Relaxed structures: R-3m MgCN2(01-12) on R-3c Al2O3(01-12)

3 cells of MgCN2(01-12) on 2 of Al2O3(01-12), with [01-1-1] along [01-1-1]; the film is strained by +1.0% and −2.4% in the plane and +0.1% along its normal. The learned potential PET-MAD placed the film on the substrate, for up to three pairs of terminations. DFT then relaxed up to 6 Å on each side of the interface, with the rest of the substrate held and the rest of the film rigid, and the same atoms of each slab alone.

The interface (40 Al, 21 C, 21 Mg, 42 N and 60 O atoms), relaxed in r2SCAN+rVV10:
184
Lattice="0 5.1145 0 -9.4981 0 0 0 0 48" pbc="T T F"
O -6.357 1.017 6.856
O -1.608 1.017 6.856
O -5.515 3.575 6.858
O -0.766 3.575 6.858
Al -4.884 0.123 7.265
Al -0.135 0.123 7.265
Al -6.988 2.68 7.265
Al -2.239 2.68 7.265
O -8.568 1.597 7.771
O -3.819 1.597 7.771
O -8.053 4.154 7.771
O -3.304 4.154 7.771
Al -7.141 0.474 8.546
Al -2.392 0.474 8.546
Al -9.48 3.032 8.547
Al -4.731 3.032 8.547
O -6.388 2.291 8.995
O -1.639 2.291 8.995
O -5.484 4.849 8.996
O -0.735 4.849 8.996
O -7.86 0.562 10.272
O -3.111 0.562 10.272
O -8.762 3.118 10.273
O -4.013 3.118 10.273
Al -7.122 2.348 10.658
Al -2.373 2.348 10.658
Al -4.75 4.905 10.659
Al -0.001 4.905 10.659
O -5.669 1.233 11.366
O -0.92 1.233 11.366
O -6.203 3.791 11.366
O -1.454 3.791 11.366
Al -7.124 0.119 12.074
Al -2.375 0.119 12.074
Al -4.749 2.676 12.074
Al 0 2.676 12.074
O -7.851 1.909 12.429
O -3.102 1.909 12.429
O -8.771 4.466 12.429
O -4.022 4.466 12.429
O -6.396 0.206 13.775
O -1.647 0.206 13.775
O -5.476 2.763 13.775
O -0.727 2.763 13.775
Al -7.124 1.996 14.13
Al -2.375 1.996 14.13
Al -4.749 4.553 14.13
Al 0 4.553 14.13
O -8.578 0.881 14.838
O -3.829 0.881 14.838
O -8.044 3.438 14.838
O -3.295 3.438 14.838
Al -4.749 2.323 15.546
Al 0 2.323 15.546
Al -7.124 4.881 15.546
Al -2.375 4.881 15.546
O -6.396 1.556 15.901
O -1.647 1.556 15.901
O -5.476 4.114 15.901
O -0.727 4.114 15.901
O -8.771 2.411 17.247
O -4.022 2.411 17.247
O -7.851 4.968 17.247
O -3.102 4.968 17.247
Al -7.124 1.643 17.602
Al -2.375 1.643 17.602
Al -4.749 4.201 17.602
Al 0 4.201 17.602
O -5.675 0.525 18.296
O -0.915 0.526 18.294
O -6.209 3.089 18.299
O -1.448 3.083 18.306
Al -9.493 1.967 19.015
Al -4.747 1.964 18.989
Al -7.129 4.529 19.029
Al -2.365 4.524 19.015
O -7.864 1.195 19.41
O -3.1 1.2 19.369
O -8.765 3.758 19.429
O -4.024 3.765 19.379
O -5.503 2.014 20.634
O -0.708 1.975 20.683
O -6.421 4.621 20.725
O -1.628 4.607 20.697
Al -2.36 1.241 21.076
Al -7.131 1.271 21.128
Al -4.755 3.884 21.074
Al -9.486 3.863 21.159
O -3.79 0.177 21.802
O -3.269 2.687 21.789
O -8.026 2.699 21.94
O -8.523 0.18 22.008
Al -4.774 1.681 22.287
Al -0.124 1.662 22.417
Al -2.344 4.15 22.523
Al -6.981 4.171 22.59
O -5.434 3.31 22.71
O -0.782 3.305 22.752
O -1.608 0.749 22.908
O -6.162 0.76 22.927
N -3.32 4.13 24.361
N -7.143 4.113 24.622
C -3.563 2.998 24.764
Mg -5.428 0.416 24.857
Mg -2.019 0.574 24.955
N -3.811 1.848 25.121
C -7.042 2.978 25.093
N -0.543 4.259 25.319
Mg -8.483 0.409 25.411
C -0.497 3.074 25.378
N -0.452 1.841 25.481
N -6.93 1.866 25.556
N -5.286 0.173 27.108
N -2.217 0.278 27.305
N -8.415 0.241 27.498
C -5.292 4.167 27.599
Mg -6.864 1.627 27.735
Mg -3.741 1.635 27.654
Mg -0.589 1.625 27.712
C -2.195 4.234 27.684
C -8.45 4.183 27.828
N -5.303 3.043 28.088
N -2.17 3.068 28.067
N -8.481 3.009 28.156
N -6.9 1.326 29.872
N -3.734 1.326 29.872
N -0.568 1.326 29.872
C -6.9 0.185 30.318
C -3.734 0.185 30.318
C -0.568 0.185 30.318
Mg -8.483 2.743 30.318
Mg -5.317 2.743 30.318
Mg -2.151 2.743 30.318
N -6.9 4.159 30.765
N -3.734 4.159 30.765
N -0.568 4.159 30.765
N -8.483 2.375 32.482
N -5.317 2.375 32.482
N -2.151 2.375 32.482
C -8.483 1.234 32.929
C -5.317 1.234 32.929
C -2.151 1.234 32.929
Mg -6.9 3.791 32.929
Mg -3.734 3.791 32.929
Mg -0.568 3.791 32.929
N -8.483 0.093 33.376
N -5.317 0.093 33.376
N -2.151 0.093 33.376
N -6.9 3.424 35.093
N -3.734 3.424 35.093
N -0.568 3.424 35.093
C -6.9 2.283 35.54
C -3.734 2.283 35.54
C -0.568 2.283 35.54
Mg -8.483 4.84 35.539
Mg -5.317 4.84 35.539
Mg -2.151 4.84 35.539
N -6.9 1.141 35.986
N -3.734 1.141 35.986
N -0.568 1.141 35.986
N -8.484 4.508 37.728
N -5.318 4.508 37.728
N -2.152 4.508 37.728
C -8.485 3.355 38.125
C -5.319 3.355 38.125
C -2.152 3.355 38.125
Mg -6.902 0.795 38.176
Mg -3.736 0.795 38.176
Mg -0.57 0.795 38.176
N -8.485 2.205 38.522
N -5.319 2.205 38.522
N -2.152 2.205 38.522
N -6.901 0.574 40.433
N -3.735 0.574 40.433
N -0.569 0.574 40.433
Mg -8.485 2.005 40.665
Mg -5.319 2.005 40.665
Mg -2.153 2.005 40.665
C -6.901 4.502 40.782
C -3.735 4.502 40.782
C -0.569 4.502 40.782
N -6.902 3.333 41.086
N -3.736 3.333 41.086
N -0.57 3.333 41.086

The strained slab of R-3m MgCN2(01-12) alone (21 C, 21 Mg and 42 N atoms), relaxed in r2SCAN+rVV10:
84
Lattice="0 5.1145 0 -9.4981 0 0 0 0 30.24" pbc="T T F"
N -7.027 4.262 6.947
N -3.861 4.262 6.947
N -0.695 4.262 6.947
C -7.027 3.091 7.257
C -3.861 3.091 7.257
C -0.695 3.091 7.257
Mg -8.61 0.47 7.393
Mg -5.444 0.47 7.394
Mg -2.277 0.47 7.393
N -7.027 1.902 7.6
N -3.861 1.902 7.6
N -0.694 1.902 7.6
N -8.61 0.278 9.525
N -5.444 0.278 9.525
N -2.277 0.278 9.525
Mg -7.026 1.685 9.876
Mg -3.86 1.685 9.876
Mg -0.694 1.685 9.876
C -8.609 4.237 9.918
C -5.443 4.237 9.918
C -2.277 4.237 9.918
N -8.609 3.081 10.31
N -5.443 3.081 10.31
N -2.277 3.081 10.31
N -7.026 1.35 12.063
N -3.86 1.35 12.063
N -0.694 1.35 12.063
C -7.026 0.209 12.509
C -3.86 0.209 12.509
C -0.694 0.209 12.509
Mg -8.609 2.766 12.509
Mg -5.443 2.766 12.509
Mg -2.277 2.766 12.509
N -7.026 4.182 12.956
N -3.86 4.182 12.956
N -0.694 4.182 12.956
N -8.609 2.399 14.673
N -5.443 2.399 14.673
N -2.277 2.399 14.673
C -8.609 1.258 15.12
C -5.442 1.258 15.12
C -2.276 1.258 15.12
Mg -7.026 3.815 15.12
Mg -3.86 3.815 15.12
Mg -0.694 3.815 15.12
N -8.609 0.116 15.567
N -5.443 0.116 15.567
N -2.277 0.116 15.567
N -7.026 3.447 17.284
N -3.86 3.447 17.284
N -0.694 3.447 17.284
C -7.026 2.306 17.731
C -3.86 2.306 17.731
C -0.694 2.306 17.731
Mg -8.609 4.863 17.731
Mg -5.443 4.863 17.731
Mg -2.277 4.863 17.731
N -7.026 1.165 18.178
N -3.86 1.165 18.178
N -0.694 1.165 18.178
N -8.61 4.532 19.919
N -5.444 4.532 19.919
N -2.278 4.532 19.919
C -8.61 3.379 20.316
C -5.444 3.379 20.316
C -2.278 3.379 20.316
Mg -7.027 0.819 20.367
Mg -3.861 0.819 20.367
Mg -0.695 0.819 20.367
N -8.61 2.229 20.713
N -5.444 2.229 20.713
N -2.278 2.229 20.713
N -7.027 0.597 22.624
N -3.861 0.597 22.624
N -0.695 0.597 22.624
Mg -8.611 2.028 22.856
Mg -5.445 2.028 22.856
Mg -2.279 2.028 22.856
C -7.026 4.526 22.973
C -3.86 4.526 22.973
C -0.694 4.526 22.973
N -7.028 3.357 23.277
N -3.862 3.357 23.277
N -0.696 3.357 23.277
